Relaxed structures: P4/nmm LiOH(001) on Fm-3m SrO(100)

1 cell of LiOH(001) on 1 of SrO(100), with [010] along [011]; the film is strained by +3.9% and +3.9% in the plane and −5.0% along its normal. The learned potential PET-MAD placed the film on the substrate, for up to three pairs of terminations. DFT then relaxed up to 6 Å on each side of the interface, with the rest of the substrate held and the rest of the film rigid, and the same atoms of each slab alone.

The interface (10 H, 10 Li, 17 O and 7 Sr atoms), relaxed in r2SCAN+rVV10:
44
Lattice="3.6408 0 0 0 3.6408 0 0 0 50.4" pbc="T T F"
Sr 3.64 0 7.323
O 1.819 1.816 7.394
O 3.639 0.001 9.875
Sr 1.821 1.822 9.873
Sr 0 0 12.455
O 1.82 1.82 12.455
O 0 0 15.029
Sr 1.82 1.82 15.029
Sr 0 0 17.604
O 1.82 1.82 17.604
Sr 1.823 1.815 20.167
O 3.639 3.631 20.191
O 1.793 1.778 22.636
Sr 0.02 0.005 22.747
H 2.232 2.157 24.157
O 2.612 2.493 25.037
Li 2.565 0.635 25.896
Li 0.752 2.448 25.884
O 0.744 0.627 26.641
H 0.75 0.631 27.603
H 2.571 2.428 28.009
O 2.569 2.426 28.971
Li 0.748 2.425 29.75
Li 2.569 0.607 29.75
O 0.749 0.606 30.528
H 0.748 0.605 31.493
H 2.568 2.427 31.891
O 2.569 2.426 32.855
Li 2.569 0.607 33.635
Li 0.748 2.425 33.634
O 0.749 0.606 34.412
H 0.748 0.605 35.377
H 2.568 2.427 35.775
O 2.569 2.426 36.739
Li 2.569 0.607 37.519
Li 0.748 2.425 37.518
O 0.749 0.606 38.296
H 0.743 0.6 39.256
H 2.544 2.428 39.65
O 2.555 2.435 40.61
Li 2.556 0.617 41.398
Li 0.733 2.434 41.396
O 0.734 0.615 42.183
H 0.732 0.609 43.141

The strained slab of P4/nmm LiOH(001) alone (10 H, 10 Li and 10 O atoms), relaxed in r2SCAN+rVV10:
30
Lattice="3.6408 0 0 0 3.6408 0 0 0 33.6" pbc="T T F"
H 2.582 2.399 7.291
O 2.584 2.404 8.249
Li 2.584 0.584 9.036
Li 0.763 2.405 9.034
O 0.765 0.584 9.819
H 0.753 0.576 10.78
H 2.562 2.403 11.179
O 2.575 2.41 12.139
Li 2.575 0.59 12.918
Li 0.755 2.409 12.918
O 0.755 0.589 13.696
H 0.754 0.589 14.66
H 2.575 2.41 15.059
O 2.575 2.41 16.023
Li 2.575 0.59 16.802
Li 0.755 2.409 16.802
O 0.755 0.589 17.58
H 0.754 0.589 18.544
H 2.575 2.41 18.943
O 2.575 2.41 19.907
Li 2.575 0.59 20.687
Li 0.755 2.409 20.686
O 0.755 0.589 21.464
H 0.749 0.584 22.424
H 2.551 2.412 22.818
O 2.562 2.418 23.778
Li 2.562 0.6 24.565
Li 0.74 2.418 24.564
O 0.741 0.598 25.351
H 0.739 0.592 26.309
